Relaxed surfaces of NiOsO4 (Cmmm)

Miller indices refer to the conventional cell with roughly a = 6.4 Å, b = 6.5 Å, c = 3.1 Å. A slab's termination, or an adsorbate's site, needn't be the most stable one. Unless it was free, the lattice is the bulk crystal's, which may come from another functional.

A (010) slab with O added as an adsorbate (6 Ni, 25 O and 6 Os atoms, net moment 6.9 μB), relaxed in RPBE with the first 22 atoms held:
37
Lattice="6.2201 0 0 0 6.3378 0 0 0 23.3894" pbc="T T F"
O 0 0 5.904
O 3.11 0 5.904
Os 1.555 0 7.079
Os 4.665 0 7.079
O 1.555 1.892 7.081
O 4.665 1.892 7.081
O 1.555 4.445 7.081
O 4.665 4.445 7.081
Ni 0 3.169 7.246
Ni 3.11 3.169 7.246
O 0 0 8.342
O 3.11 0 8.342
O 0 3.169 9.215
O 3.11 3.169 9.215
Ni 0 0 10.445
Ni 3.11 0 10.445
O 1.555 1.312 10.445
O 4.665 1.312 10.445
Os 1.555 3.169 10.445
Os 4.665 3.169 10.445
O 1.555 5.026 10.445
O 4.665 5.026 10.445
O 0.024 3.169 11.716
O 3.086 3.169 11.716
O 3.269 0 12.364
O 6.061 0 12.364
Os 4.665 0 13.513
Ni 3.123 3.169 13.749
Ni 6.207 3.169 13.749
O 4.665 1.9 13.757
O 4.665 4.438 13.757
O 1.555 1.739 14.402
O 1.555 4.599 14.402
O 3.378 0 14.989
O 5.952 0 14.989
Os 1.555 0 15.171
O 1.555 0 16.881

A (010) slab (6 Ni, 24 O and 6 Os atoms, net moment 6.2 μB), relaxed in RPBE with the first 22 atoms held:
36
Lattice="6.2201 0 0 0 6.3378 0 0 0 23.3894" pbc="T T F"
O 0 0 5.904
O 3.11 0 5.904
Os 1.555 0 7.079
Os 4.665 0 7.079
O 1.555 1.892 7.081
O 4.665 1.892 7.081
O 1.555 4.445 7.081
O 4.665 4.445 7.081
Ni 0 3.169 7.246
Ni 3.11 3.169 7.246
O 0 0 8.342
O 3.11 0 8.342
O 0 3.169 9.215
O 3.11 3.169 9.215
Ni 0 0 10.445
Ni 3.11 0 10.445
O 1.555 1.312 10.445
O 4.665 1.312 10.445
Os 1.555 3.169 10.445
Os 4.665 3.169 10.445
O 1.555 5.026 10.445
O 4.665 5.026 10.445
O 0 3.169 11.676
O 3.11 3.169 11.676
O 0.001 0 12.553
O 3.109 0 12.553
Ni 0 3.169 13.642
Ni 3.11 3.169 13.642
Os 1.555 0 13.813
Os 4.665 0 13.815
O 1.555 1.891 13.812
O 4.665 1.891 13.81
O 1.555 4.447 13.812
O 4.665 4.447 13.81
O 0 0 14.987
O 3.11 0 14.987
